Relaxed structures: Pm-3m ScAl3(100) on F-43m AlSb(100)

9 cells of ScAl3(100) on 8 of AlSb(100), with [001] along [001]; the film is strained by +0.8% and +0.8% in the plane and −0.3% along its normal. The learned potential PET-MAD placed the film on the substrate, for up to three pairs of terminations. DFT then relaxed up to 6 Å on each side of the interface, with the rest of the substrate held and the rest of the film rigid, and the same atoms of each slab alone.

The strained slab of Pm-3m ScAl3(100) alone (81 Al and 27 Sc atoms), relaxed in r2SCAN+rVV10:
108
Lattice="8.7189 8.7189 0 -8.7189 8.7189 0 0 0 24" pbc="T T F"
Sc -0.017 0.22 6.853
Sc -2.923 3.127 6.853
Sc 2.889 3.127 6.853
Sc -5.83 6.033 6.853
Sc -0.017 6.033 6.853
Sc 5.795 6.033 6.853
Sc -2.923 8.939 6.853
Sc 2.889 8.939 6.853
Sc -0.017 11.845 6.853
Al -0.017 3.127 6.962
Al -2.923 6.033 6.962
Al 2.889 6.033 6.962
Al -5.83 8.939 6.962
Al -0.017 8.939 6.962
Al 5.795 8.939 6.962
Al -2.923 11.845 6.962
Al 2.889 11.845 6.962
Al -0.017 14.752 6.962
Al -1.47 1.673 8.891
Al 1.436 1.673 8.891
Al -4.377 4.58 8.892
Al -1.47 4.58 8.891
Al 1.436 4.58 8.891
Al 4.342 4.58 8.891
Al -7.283 7.486 8.891
Al -4.377 7.486 8.891
Al -1.47 7.486 8.892
Al 1.436 7.486 8.891
Al 4.342 7.486 8.891
Al 7.249 7.486 8.891
Al -4.377 10.392 8.891
Al -1.47 10.392 8.892
Al 1.436 10.392 8.892
Al 4.342 10.392 8.891
Al -1.47 13.298 8.891
Al 1.436 13.299 8.891
Sc -0.017 0.22 10.955
Sc -2.923 3.126 10.955
Al -0.017 3.126 10.963
Sc 2.889 3.126 10.955
Sc -5.829 6.032 10.955
Al -2.923 6.033 10.963
Sc -0.017 6.032 10.955
Al 2.889 6.033 10.963
Sc 5.796 6.032 10.955
Al -5.83 8.939 10.963
Sc -2.923 8.939 10.955
Al -0.017 8.939 10.963
Sc 2.889 8.939 10.955
Al 5.795 8.939 10.963
Al -2.923 11.845 10.963
Sc -0.017 11.845 10.955
Al 2.889 11.845 10.963
Al -0.017 14.751 10.963
Al -1.47 1.671 13.006
Al 1.436 1.675 13.005
Al -4.376 4.578 13.006
Al -1.47 4.581 13.005
Al 1.437 4.578 13.006
Al 4.342 4.581 13.005
Al -7.282 7.484 13.006
Al -4.377 7.487 13.005
Al -1.47 7.484 13.006
Al 1.436 7.487 13.005
Al 4.343 7.484 13.006
Al 7.249 7.487 13.005
Al -4.376 10.39 13.006
Al -1.47 10.393 13.005
Al 1.437 10.39 13.006
Al 4.342 10.393 13.005
Al -1.47 13.297 13.006
Al 1.436 13.3 13.005
Sc -0.019 0.218 15.025
Sc -2.926 3.125 15.025
Sc 2.887 3.125 15.025
Sc -5.832 6.031 15.025
Sc -0.019 6.031 15.025
Sc 5.793 6.031 15.025
Sc -2.926 8.937 15.025
Sc 2.887 8.937 15.025
Sc -0.019 11.844 15.025
Al -0.018 3.126 15.085
Al -2.924 6.032 15.085
Al 2.889 6.032 15.085
Al -5.83 8.938 15.085
Al -0.018 8.938 15.085
Al 5.795 8.938 15.085
Al -2.924 11.845 15.085
Al 2.889 11.845 15.085
Al -0.018 14.751 15.085
Al -1.47 1.676 17.114
Al 1.435 1.673 17.11
Al -4.376 4.582 17.114
Al -1.471 4.58 17.11
Al 1.437 4.582 17.114
Al 4.342 4.58 17.11
Al -7.282 7.488 17.114
Al -4.377 7.486 17.11
Al -1.47 7.488 17.114
Al 1.435 7.486 17.11
Al 4.343 7.488 17.114
Al 7.248 7.486 17.11
Al -4.376 10.395 17.114
Al -1.471 10.392 17.11
Al 1.437 10.395 17.114
Al 4.342 10.392 17.11
Al -1.469 13.301 17.114
Al 1.435 13.299 17.11

The interface (145 Al, 64 Sb and 27 Sc atoms), relaxed in r2SCAN+rVV10:
236
Lattice="8.7189 8.7189 0 -8.7189 8.7189 0 0 0 48" pbc="T T F"
Sb -1.899 4.371 6.808
Sb 1.915 4.372 6.802
Sb -6.259 8.73 6.808
Sb -2.444 8.731 6.802
Sb 2.46 8.73 6.808
Sb 6.275 8.731 6.802
Sb -1.899 13.09 6.808
Sb 1.915 13.091 6.802
Al 0.007 0.039 7.541
Al -4.352 4.399 7.541
Al 4.367 4.398 7.541
Al 0.007 8.758 7.541
Al -2.176 2.189 8.389
Al -6.535 6.549 8.389
Al 2.184 6.549 8.389
Al -2.163 6.553 8.388
Al -6.523 10.913 8.388
Al -2.176 10.908 8.389
Al 2.196 10.913 8.388
Al -2.163 15.272 8.388
Sb 0.01 2.143 9.98
Sb -4.349 6.503 9.98
Sb 4.37 6.503 9.98
Sb 0.01 6.577 9.986
Sb -4.35 10.936 9.986
Sb 0.01 10.862 9.98
Sb 4.369 10.936 9.986
Sb 0.01 15.296 9.986
Al 0 0 11.518
Al -4.359 4.359 11.518
Al 0 4.359 11.518
Al 4.359 4.359 11.518
Al -4.359 8.719 11.518
Al 0 8.719 11.518
Al 4.359 8.719 11.518
Al 0 13.078 11.518
Sb -2.18 4.359 13.06
Sb 2.18 4.359 13.06
Sb -6.539 8.719 13.06
Sb -2.18 8.719 13.06
Sb 2.18 8.719 13.06
Sb 6.539 8.719 13.06
Sb -2.18 13.078 13.06
Sb 2.18 13.078 13.06
Al -2.18 2.18 14.601
Al 2.18 2.18 14.601
Al -6.539 6.539 14.601
Al -2.18 6.539 14.601
Al 2.18 6.539 14.601
Al 6.539 6.539 14.601
Al -2.18 10.899 14.601
Al 2.18 10.899 14.601
Sb 0 2.18 16.142
Sb -4.359 6.539 16.142
Sb 0 6.539 16.142
Sb 4.359 6.539 16.142
Sb -4.359 10.899 16.142
Sb 0 10.899 16.142
Sb 4.359 10.899 16.142
Sb 0 15.258 16.142
Al 0 0 17.683
Al -4.359 4.359 17.683
Al 0 4.359 17.683
Al 4.359 4.359 17.683
Al -4.359 8.719 17.683
Al 0 8.719 17.683
Al 4.359 8.719 17.683
Al 0 13.078 17.683
Sb -2.18 4.359 19.225
Sb 2.18 4.359 19.225
Sb -6.539 8.719 19.225
Sb -2.18 8.719 19.225
Sb 2.18 8.719 19.225
Sb 6.539 8.719 19.225
Sb -2.18 13.078 19.225
Sb 2.18 13.078 19.225
Al -2.18 2.18 20.766
Al 2.18 2.18 20.766
Al -6.539 6.539 20.766
Al -2.18 6.539 20.766
Al 2.18 6.539 20.766
Al 6.539 6.539 20.766
Al -2.18 10.899 20.766
Al 2.18 10.899 20.766
Sb 0 2.18 22.307
Sb -4.359 6.539 22.307
Sb 0 6.539 22.307
Sb 4.359 6.539 22.307
Sb -4.359 10.899 22.307
Sb 0 10.899 22.307
Sb 4.359 10.899 22.307
Sb 0 15.258 22.307
Al 0 0 23.849
Al -4.359 4.359 23.849
Al 0 4.359 23.849
Al 4.359 4.359 23.849
Al -4.359 8.719 23.849
Al 0 8.719 23.849
Al 4.359 8.719 23.849
Al 0 13.078 23.849
Sb -6.532 8.726 25.337
Sb 2.171 13.069 25.335
Sb -2.15 4.39 25.406
Sb 2.165 4.421 25.362
Sb -2.197 8.674 25.424
Sb 2.194 8.655 25.363
Sb 6.511 8.681 25.41
Sb -2.162 13.121 25.424
Al 2.137 2.21 26.81
Al -6.538 6.537 26.828
Al 2.221 10.868 26.808
Al -2.179 10.898 26.923
Al 6.539 10.896 26.89
Al 2.178 6.538 27.007
Al -2.208 6.523 27.08
Al -2.148 15.265 27.089
Sb 0.085 10.423 28.306
Sb -4.444 11.377 28.305
Sb 0.027 1.692 28.361
Sb 4.331 11.396 28.356
Sb -4.505 6.44 28.512
Sb 0.154 15.354 28.521
Sb 4.324 6.53 28.672
Sb 0.032 6.554 28.67
Al -3.611 8.989 29.145
Al -0.773 12.808 29.14
Al -0.784 3.972 29.501
Al 5.13 9.116 29.499
Al 0.817 2.236 30.986
Al 3.675 5.056 31.027
Al -5.1 5.197 31.01
Al 0.67 8.041 31.024
Al -5.019 10.894 30.979
Al 0.644 10.924 30.977
Al 3.533 10.862 30.983
Al 0.729 16.625 31.013
Al -2.188 2.189 31.118
Al 0.968 5.116 31.082
Al -2.331 5.192 31.118
Al 6.679 7.908 31.118
Al -5.086 8.036 31.137
Al 3.377 7.98 31.082
Al -2.179 8.098 31.103
Al -2.187 10.908 31.133
Al -2.195 13.716 31.104
Al 0.708 13.784 31.127
Al -3.625 3.641 33.038
Al -6.547 6.55 33.042
Al 5.059 6.546 33.037
Al -0.713 6.553 33.037
Al 7.971 9.458 33.039
Al 2.199 3.65 33.148
Sc -0.688 3.664 33.061
Sc 2.173 6.55 33.141
Al 2.147 9.449 33.145
Sc 5.035 9.434 33.061
Sc -6.561 9.497 33.072
Al -3.636 9.456 33.113
Sc -0.719 9.457 33.136
Sc 2.187 12.322 33.065
Sc -3.653 12.359 33.137
Al -0.739 12.36 33.112
Sc -3.633 6.572 33.163
Sc -0.74 15.244 33.161
Al -2.187 2.19 35.119
Al 0.716 2.202 35.131
Al -2.176 5.084 35.142
Al -8.002 8.017 35.13
Al 6.522 8.015 35.141
Al -5.099 10.909 35.15
Al 0.726 10.907 35.148
Al 3.63 10.897 35.13
Al 0.729 13.8 35.148
Al 3.628 13.799 35.129
Al 0.713 5.095 35.154
Al 3.621 5.096 35.157
Al -5.103 8.018 35.15
Al -2.185 8.013 35.156
Al 0.725 8.003 35.157
Al 3.632 8.004 35.154
Al -2.186 10.909 35.152
Al -2.189 13.804 35.156
Al -0.732 0.737 37.194
Al -3.638 3.643 37.194
Sc -0.734 3.643 37.184
Al 2.174 3.643 37.194
Al -6.545 6.549 37.194
Sc -3.64 6.549 37.184
Al -0.732 6.549 37.194
Sc 2.172 6.549 37.184
Al 5.08 6.549 37.194
Sc -6.546 9.456 37.184
Al -3.639 9.456 37.194
Sc -0.734 9.456 37.184
Al 2.174 9.456 37.194
Sc 5.079 9.456 37.184
Sc -3.64 12.362 37.184
Al -0.732 12.362 37.194
Sc 2.172 12.362 37.184
Sc -0.734 15.268 37.184
Al -2.187 2.195 39.252
Al 0.721 2.195 39.252
Al -5.094 5.101 39.252
Al -2.185 5.101 39.252
Al 0.719 5.101 39.252
Al 3.627 5.101 39.252
Al -8 8.007 39.252
Al -5.092 8.007 39.252
Al -2.188 8.007 39.252
Al 0.721 8.007 39.252
Al 3.625 8.007 39.252
Al 6.534 8.007 39.252
Al -5.094 10.914 39.252
Al -2.185 10.914 39.252
Al 0.719 10.914 39.252
Al 3.627 10.914 39.252
Al -2.187 13.82 39.252
Al 0.721 13.82 39.252
Al -0.735 0.741 41.274
Al -3.641 3.648 41.274
Sc -0.737 3.646 41.25
Al 2.172 3.648 41.274
Al -6.547 6.554 41.274
Sc -3.643 6.553 41.25
Al -0.735 6.554 41.274
Sc 2.17 6.553 41.25
Al 5.078 6.554 41.274
Sc -6.549 9.459 41.25
Al -3.641 9.46 41.274
Sc -0.737 9.459 41.25
Al 2.172 9.46 41.274
Sc 5.076 9.459 41.25
Sc -3.643 12.365 41.25
Al -0.735 12.367 41.274
Sc 2.169 12.365 41.25
Sc -0.737 15.271 41.25

The strained slab of Pm-3m ScAl3(100) alone (81 Al and 27 Sc atoms), relaxed in r2SCAN+rVV10:
108
Lattice="8.7189 8.7189 0 -8.7189 8.7189 0 0 0 24" pbc="T T F"
Al -2.187 2.194 6.891
Al 0.722 2.195 6.886
Al -5.091 5.098 6.891
Al -2.185 5.101 6.888
Al 0.722 5.099 6.891
Al 3.629 5.101 6.887
Al -7.998 8.005 6.89
Al -5.092 8.007 6.886
Al -2.185 8.006 6.891
Al 0.721 8.008 6.886
Al 3.627 8.005 6.891
Al 6.533 8.007 6.887
Al -5.092 10.913 6.891
Al -2.184 10.914 6.887
Al 0.721 10.913 6.89
Al 3.629 10.914 6.886
Al -2.185 13.818 6.891
Al 0.722 13.82 6.887
Al -0.734 0.739 8.912
Al -3.64 3.645 8.915
Al 2.173 3.645 8.914
Al -6.546 6.551 8.913
Al -0.734 6.551 8.914
Al 5.079 6.551 8.914
Al -3.64 9.457 8.913
Al 2.173 9.457 8.913
Al -0.734 12.364 8.914
Sc -0.734 3.644 8.976
Sc -3.641 6.551 8.978
Sc 2.172 6.551 8.977
Sc -6.547 9.457 8.976
Sc -0.734 9.457 8.977
Sc 5.078 9.457 8.978
Sc -3.64 12.363 8.979
Sc 2.171 12.363 8.978
Sc -0.734 15.27 8.978
Al -2.187 2.193 10.995
Al 0.721 2.191 10.995
Al -5.093 5.099 10.995
Al -2.186 5.097 10.995
Al 0.719 5.099 10.995
Al 3.627 5.097 10.995
Al -7.999 8.005 10.995
Al -5.092 8.003 10.995
Al -2.187 8.005 10.995
Al 0.721 8.004 10.995
Al 3.626 8.005 10.995
Al 6.533 8.004 10.995
Al -5.093 10.911 10.995
Al -2.185 10.91 10.995
Al 0.719 10.912 10.995
Al 3.627 10.909 10.995
Al -2.187 13.818 10.995
Al 0.721 13.816 10.995
Al -0.73 0.738 13.034
Al -3.637 3.645 13.034
Sc -0.732 3.644 13.025
Al 2.176 3.645 13.034
Al -6.543 6.551 13.034
Sc -3.639 6.551 13.025
Al -0.73 6.551 13.034
Sc 2.174 6.551 13.025
Al 5.082 6.551 13.034
Sc -6.545 9.457 13.025
Al -3.637 9.457 13.034
Sc -0.732 9.457 13.025
Al 2.176 9.457 13.034
Sc 5.08 9.457 13.025
Sc -3.638 12.363 13.025
Al -0.731 12.364 13.034
Sc 2.174 12.363 13.025
Sc -0.732 15.27 13.025
Al -2.186 2.196 15.092
Al 0.723 2.196 15.092
Al -5.092 5.102 15.092
Al -2.184 5.102 15.092
Al 0.72 5.102 15.092
Al 3.629 5.102 15.092
Al -7.998 8.009 15.092
Al -5.09 8.009 15.092
Al -2.186 8.009 15.092
Al 0.723 8.009 15.092
Al 3.627 8.009 15.092
Al 6.535 8.009 15.092
Al -5.092 10.915 15.092
Al -2.184 10.915 15.092
Al 0.72 10.915 15.092
Al 3.629 10.915 15.092
Al -2.186 13.821 15.092
Al 0.723 13.821 15.092
Al -0.733 0.743 17.114
Al -3.639 3.649 17.114
Sc -0.735 3.648 17.091
Al 2.173 3.649 17.114
Al -6.546 6.555 17.114
Sc -3.641 6.554 17.091
Al -0.733 6.555 17.114
Sc 2.171 6.554 17.091
Al 5.08 6.555 17.114
Sc -6.548 9.46 17.091
Al -3.639 9.462 17.114
Sc -0.735 9.46 17.091
Al 2.173 9.462 17.114
Sc 5.077 9.46 17.091
Sc -3.641 12.367 17.091
Al -0.733 12.368 17.114
Sc 2.171 12.367 17.091
Sc -0.735 15.273 17.091

The interface (145 Al, 64 Sb and 27 Sc atoms), relaxed in r2SCAN+rVV10:
236
Lattice="8.7189 8.7189 0 -8.7189 8.7189 0 0 0 50.4" pbc="T T F"
Sb 2.084 4.363 7.11
Sb -2.275 8.722 7.11
Sb 6.444 8.722 7.11
Sb 2.084 13.082 7.11
Al 2.192 2.814 9.124
Al 2.196 5.917 9.118
Al -2.167 7.173 9.124
Al 6.552 7.173 9.124
Al -2.163 10.276 9.118
Al 6.556 10.276 9.118
Al 2.192 11.533 9.124
Al 2.197 14.636 9.118
Sb 0.013 2.181 10.52
Sb -4.346 6.54 10.52
Sb 4.373 6.54 10.52
Sb 0.017 6.556 10.513
Sb -4.342 10.915 10.513
Sb 0.013 10.9 10.52
Sb 4.377 10.915 10.513
Sb 0.017 15.274 10.513
Al -4.339 4.366 12.076
Al -0.022 4.369 12.065
Al -8.699 8.725 12.076
Al -4.381 8.729 12.065
Al 0.02 8.725 12.076
Al 4.338 8.729 12.065
Al -4.339 13.085 12.076
Al -0.022 13.088 12.065
Sb -2.18 4.359 13.604
Sb 2.18 4.359 13.604
Sb -6.539 8.719 13.604
Sb -2.18 8.719 13.604
Sb 2.18 8.719 13.604
Sb 6.539 8.719 13.604
Sb -2.18 13.078 13.604
Sb 2.18 13.078 13.604
Al -2.18 2.18 15.145
Al 2.18 2.18 15.145
Al -6.539 6.539 15.145
Al -2.18 6.539 15.145
Al 2.18 6.539 15.145
Al 6.539 6.539 15.145
Al -2.18 10.899 15.145
Al 2.18 10.899 15.145
Sb 0 2.18 16.687
Sb -4.359 6.539 16.687
Sb 0 6.539 16.687
Sb 4.359 6.539 16.687
Sb -4.359 10.899 16.687
Sb 0 10.899 16.687
Sb 4.359 10.899 16.687
Sb 0 15.258 16.687
Al 0 0 18.228
Al -4.359 4.359 18.228
Al 0 4.359 18.228
Al 4.359 4.359 18.228
Al -4.359 8.719 18.228
Al 0 8.719 18.228
Al 4.359 8.719 18.228
Al 0 13.078 18.228
Sb -2.18 4.359 19.769
Sb 2.18 4.359 19.769
Sb -6.539 8.719 19.769
Sb -2.18 8.719 19.769
Sb 2.18 8.719 19.769
Sb 6.539 8.719 19.769
Sb -2.18 13.078 19.769
Sb 2.18 13.078 19.769
Al -2.18 2.18 21.311
Al 2.18 2.18 21.311
Al -6.539 6.539 21.311
Al -2.18 6.539 21.311
Al 2.18 6.539 21.311
Al 6.539 6.539 21.311
Al -2.18 10.899 21.311
Al 2.18 10.899 21.311
Sb 0 2.18 22.852
Sb -4.359 6.539 22.852
Sb 0 6.539 22.852
Sb 4.359 6.539 22.852
Sb -4.359 10.899 22.852
Sb 0 10.899 22.852
Sb 4.359 10.899 22.852
Sb 0 15.258 22.852
Al 0 0 24.393
Al -4.359 4.359 24.393
Al 0 4.359 24.393
Al 4.359 4.359 24.393
Al -4.359 8.719 24.393
Al 0 8.719 24.393
Al 4.359 8.719 24.393
Al 0 13.078 24.393
Sb -2.18 4.359 25.935
Sb 2.18 4.359 25.935
Sb -6.539 8.719 25.935
Sb -2.18 8.719 25.935
Sb 2.18 8.719 25.935
Sb 6.539 8.719 25.935
Sb -2.18 13.078 25.935
Sb 2.18 13.078 25.935
Al -2.21 6.509 27.442
Al 2.178 6.598 27.421
Al -2.155 15.228 27.443
Al -2.166 2.207 27.489
Al -6.54 6.592 27.504
Al -6.54 10.822 27.482
Al -2.197 10.927 27.49
Al 2.179 10.868 27.492
Sb -0.005 6.627 28.927
Sb 4.36 6.627 28.93
Sb 0.016 2.114 29.045
Sb -4.338 6.562 29.05
Sb -4.379 10.834 29.047
Sb -0.003 10.918 29.034
Sb 4.36 10.919 29.034
Sb -0.025 15.283 29.048
Al 0.81 4.378 30.377
Al 3.546 4.378 30.383
Al -3.586 8.713 30.594
Al 7.94 8.714 30.594
Al -0.637 8.804 30.572
Al 4.988 8.805 30.573
Al 0.07 13.079 30.641
Al 4.287 13.078 30.644
Sb -1.786 4.617 31.135
Sb -2.574 13.335 31.132
Sb 2.174 7.746 31.205
Sb -6.545 7.582 31.625
Al 0.525 0.58 32.977
Al -2.122 9.016 32.975
Al 6.469 9.017 32.975
Al -4.896 9.299 32.976
Al 0.764 3.355 33.059
Al -4.907 5.916 33.104
Al 0.644 9.106 33.089
Al 3.702 9.106 33.089
Al 0.709 11.932 33.095
Al 3.637 11.932 33.095
Al -5.141 12.074 33.06
Al 0.535 14.635 33.104
Al -2.252 3.159 33.249
Al -2.148 6.174 33.233
Al 0.75 6.161 33.182
Al 3.594 6.159 33.181
Al -2.122 11.877 33.249
Al -2.225 14.893 33.232
Sc -6.546 7.649 35.028
Al -3.648 7.623 35.12
Al 2.173 7.607 35.14
Al -6.547 10.568 35.096
Al 2.173 13.406 35.055
Al -0.725 16.341 35.118
Sc -0.736 1.782 35.184
Al -0.749 4.689 35.162
Sc 2.171 4.712 35.235
Sc -0.731 7.627 35.215
Sc 5.076 7.627 35.215
Sc -3.638 10.502 35.184
Al -0.718 10.507 35.217
Sc 2.173 10.499 35.175
Al 5.063 10.507 35.218
Al -3.625 13.407 35.162
Sc -3.648 4.69 35.294
Sc -0.726 13.409 35.294
Al 0.721 3.242 37.226
Al -5.118 6.178 37.203
Al -2.186 6.165 37.238
Al 0.716 6.157 37.227
Al 3.628 6.157 37.227
Al -7.977 9.062 37.194
Al -5.116 9.062 37.194
Al -2.196 9.059 37.228
Al 0.728 9.057 37.234
Al 3.617 9.057 37.234
Al 6.541 9.058 37.228
Al -5.095 11.961 37.226
Al 0.733 11.965 37.235
Al 3.612 11.965 37.235
Al -2.188 14.884 37.238
Al 0.744 14.896 37.203
Al -2.176 3.24 37.252
Al -2.198 11.959 37.252
Sc -0.734 1.796 39.266
Sc -3.641 4.703 39.266
Al -0.733 4.703 39.275
Sc 2.172 4.703 39.266
Sc -6.547 7.609 39.266
Al -3.639 7.609 39.275
Sc -0.734 7.609 39.266
Al 2.174 7.609 39.275
Sc 5.078 7.609 39.266
Al -6.545 10.515 39.275
Sc -3.641 10.515 39.266
Al -0.733 10.515 39.275
Sc 2.172 10.515 39.266
Al 5.08 10.515 39.275
Al -3.639 13.422 39.275
Sc -0.734 13.422 39.266
Al 2.174 13.422 39.275
Al -0.733 16.328 39.275
Al -2.186 3.254 41.334
Al 0.718 3.254 41.333
Al -5.092 6.161 41.334
Al -2.188 6.161 41.333
Al 0.721 6.161 41.334
Al 3.625 6.161 41.333
Al -7.998 9.067 41.334
Al -5.094 9.067 41.333
Al -2.186 9.067 41.334
Al 0.718 9.067 41.333
Al 3.627 9.067 41.334
Al 6.531 9.067 41.333
Al -5.092 11.973 41.334
Al -2.188 11.973 41.333
Al 0.721 11.973 41.334
Al 3.625 11.973 41.333
Al -2.186 14.88 41.334
Al 0.718 14.879 41.333
Sc -0.737 1.8 43.332
Sc -3.643 4.706 43.332
Sc 2.169 4.706 43.332
Sc -6.55 7.612 43.332
Sc -0.737 7.612 43.332
Sc 5.075 7.612 43.332
Sc -3.643 10.519 43.332
Sc 2.169 10.519 43.332
Sc -0.737 13.425 43.332
Al -0.735 4.707 43.355
Al -3.642 7.614 43.355
Al 2.171 7.614 43.355
Al -6.548 10.52 43.355
Al -0.735 10.52 43.355
Al 5.077 10.52 43.355
Al -3.642 13.426 43.355
Al 2.171 13.426 43.355
Al -0.735 16.333 43.355
